Relaxed point defects in Li2SnN2 (P-3m1)

Each is one defect in a periodic cell, named by the atoms that it adds and removes. Nearby atoms may have rearranged, and its site needn't be the most stable one. Unless it was free, the lattice is the bulk crystal's, which may come from another functional.

One N vacancy (Li32N31Sn16, net moment 1 μB), relaxed in r2SCAN:
79
Lattice="1.6283 8.4608 -5.4368 1.6283 8.4608 5.4368 8.1414 -2.8203 5.4368" pbc="T T T"
Li 3.28 7.481 -3.389
Li 1.634 6.598 -2.064
Li 4.935 6.564 -2.079
Li 3.349 9.304 -2.069
N 3.339 7.455 -1.266
N 1.63 4.702 -1.229
N 4.89 4.703 -1.233
N 6.53 7.521 -1.219
N 4.865 10.332 -1.232
N 3.239 13.148 -1.232
Sn 1.639 8.478 -0.06
Sn 1.639 2.827 -0.008
Sn 3.27 5.644 -0.021
Sn 6.515 5.641 0.009
Sn 4.892 8.45 0.007
Sn 3.284 11.297 0.069
N 1.632 0.938 1.241
N 3.258 3.761 1.219
N 6.509 3.761 1.23
N 1.632 6.604 1.19
N 4.884 6.577 1.23
N 6.52 9.405 1.221
N 4.891 12.225 1.229
N 3.263 15.045 1.221
N 8.147 6.584 1.251
N 3.308 9.422 1.268
Li 3.271 1.886 2.036
Li 6.52 1.859 2.047
Li 1.64 4.711 2.036
Li 3.242 7.537 2.047
Li 9.774 7.523 1.964
Li 8.119 10.381 2.048
Li 4.87 4.692 2.057
Li 8.136 4.673 2.06
Li 6.487 7.53 2.06
Li 4.921 10.337 2.084
Li 3.271 13.195 2.084
Li 6.506 13.157 2.054
Li 4.89 0.925 3.365
Li 8.154 0.937 3.371
Li 3.231 3.745 3.37
Li 6.482 3.739 3.351
Li 8.036 6.52 3.361
Li 1.617 6.592 3.365
Li 4.851 6.565 3.351
Li 3.26 9.414 3.371
Li 6.531 9.398 3.373
Li 9.732 9.529 3.368
Li 4.886 12.222 3.371
Li 8.152 12.273 3.357
N 8.146 -0.937 4.222
N 6.503 1.865 4.203
N 4.856 4.684 4.2
N 8.081 4.655 4.168
N 3.238 7.519 4.203
N 6.443 7.491 4.168
N 4.887 10.342 4.208
N 8.126 10.445 4.171
N 9.778 13.175 4.217
Sn 6.512 0.004 5.435
Sn 4.889 2.82 5.426
Sn 8.138 2.827 5.417
Sn 3.258 5.644 5.426
Sn 6.502 5.634 5.426
Sn 1.631 8.457 5.435
Sn 4.889 8.455 5.417
Sn 8.162 8.461 5.377
Sn 6.523 11.291 5.416
Sn 9.763 11.293 5.444
N 6.509 3.766 6.649
N 4.888 6.574 6.649
N 6.535 9.393 6.627
N 8.142 0.945 6.677
N 8.118 6.567 6.67
N 9.813 9.435 6.705
Li 8.157 4.711 7.468
Li 6.53 7.529 7.468
Li 9.75 7.509 7.482
Li 8.14 6.58 8.813
